Relaxed structures from a DFT study of gaseous SeMe(SH); name: methyl(sulfanyl)selenium

They can include metastable forms and fragments. An ion may have rearranged or come apart. Learned potentials proposed many of the starting structures.

The neutral form of SeMe(SH) (1 C, 4 H, 1 S and 1 Se atoms, singlet), relaxed in ωB97X-D3(BJ):
7
pbc="F F F"
Se 0.91 0.651 0.724
C 0.271 -0.005 -0.989
H -0.587 0.584 -1.308
H 1.092 0.126 -1.696
H 0.01 -1.058 -0.918
S -0.926 0.483 1.882
H -0.771 -0.781 2.304

The cation of SeMe(SH) (1 C, 4 H, 1 S and 1 Se atoms, charge +1, doublet), relaxed in ωB97X-D3(BJ):
7
pbc="F F F"
Se 0.865 0.234 0.697
C 0.202 -0.01 -1.101
H -0.588 0.717 -1.284
H 1.055 0.171 -1.754
H -0.157 -1.033 -1.206
S -0.954 -0.131 1.712
H -0.421 0.053 2.936

The anion of SeMe(SH) (1 C, 4 H, 1 S and 1 Se atoms, charge -1, doublet), relaxed in ωB97X-D3(BJ):
7
pbc="F F F"
Se 1.177 0.693 0.687
C 0.407 0.009 -0.97
H -0.469 0.6 -1.234
H 1.15 0.074 -1.768
H 0.102 -1.031 -0.843
S -1.372 0.44 1.874
H -0.995 -0.786 2.254
